Relaxed point defects in Mg2Si (Pnma)

Each is one defect in a periodic cell, named by the atoms that it adds and removes. Nearby atoms may have rearranged, and its site needn't be the most stable one. Unless it was free, the lattice is the bulk crystal's, which may come from another functional.

One interstitial S atom (Mg48SSi24), relaxed in r2SCAN with the lattice free:
73
Lattice="-7.0632 0 8.0091 0.0098 0 16.0268 0 12.5443 0" pbc="T T T"
Mg -1.008 3.163 3.489
Mg -1.033 7.297 3.518
Mg -1.008 11.43 3.489
Si -1.723 1.025 4.923
Si -1.77 5.229 5.027
Si -1.77 9.365 5.027
Mg -3.68 3.198 5.291
Mg -3.803 7.297 5.307
Mg -3.68 11.396 5.291
Mg -0.243 3.118 6.676
Mg -0.266 7.297 6.721
Mg -0.243 11.475 6.676
Si -5.096 1.025 6.945
Si -5.265 5.269 6.994
Si -5.265 9.325 6.994
Mg -2.463 1.025 7.458
Mg -2.512 5.212 7.555
Mg -2.512 9.382 7.555
Mg -4.505 3.175 8.43
Mg -4.505 11.419 8.43
Mg -4.495 7.297 8.544
Mg -6.926 1.025 9.118
Si -1.784 3.08 9.06
Si -1.808 7.297 9.051
Si -1.784 11.514 9.06
Mg -6.817 5.228 9.38
Mg -6.817 9.366 9.38
Mg -3.618 1.025 10.292
Mg -3.283 5.124 10.693
Mg -3.283 9.469 10.693
Si -5.426 3.209 10.925
Si -5.426 11.385 10.925
Si -5.348 7.297 11.022
Mg -1.037 7.297 11.563
Mg -0.936 2.812 11.727
Mg -0.936 11.782 11.727
Mg -6.091 1.025 12.388
S -2.714 1.025 12.51
Mg -6.139 5.245 12.504
Mg -6.139 9.348 12.504
Si -1.786 5.127 13.005
Si -1.786 9.466 13.005
Mg -3.981 3.209 13.292
Mg -3.835 7.297 13.335
Mg -3.981 11.384 13.292
Si -0.246 1.025 13.998
Mg -0.267 3.501 14.803
Mg -0.231 7.297 14.772
Mg -0.267 11.092 14.803
Si -5.275 1.025 14.951
Si -5.333 5.217 15.021
Si -5.333 9.377 15.021
Mg -2.492 1.025 15.379
Mg -2.632 5.245 15.523
Mg -2.632 9.349 15.523
Mg -4.509 3.102 16.456
Mg -4.595 7.297 16.536
Mg -4.509 11.492 16.456
Si -1.828 3.155 17.018
Si -1.845 7.297 17.042
Si -1.828 11.438 17.018
Mg -6.803 1.025 17.289
Mg -6.855 5.145 17.398
Mg -6.855 9.449 17.398
Mg -3.069 1.025 18.514
Mg -3.297 5.212 18.683
Mg -3.297 9.381 18.683
Si -5.3 3.205 18.948
Si -5.3 11.389 18.948
Si -5.384 7.297 19.04
Mg -5.505 1.025 20.266
Mg -6.111 5.195 20.499
Mg -6.111 9.399 20.499
